Relaxed crystal structures

GaTi4Si3Se4 (P-42m), relaxed in r2SCAN:
{"group": "P-42m", "cell": {"a": 4.96, "c": 8.034}, "sites": [["Ga", "1a", 0, 0, 0], ["Si", "1d", 0.5, 0.5, 0], ["Si", "2e", 0.5, 0, 0], ["Ti", "4n", 0.2548, 0.2548, 0.2571], ["Se", "4n", 0.2484, 0.2484, 0.6269]]}
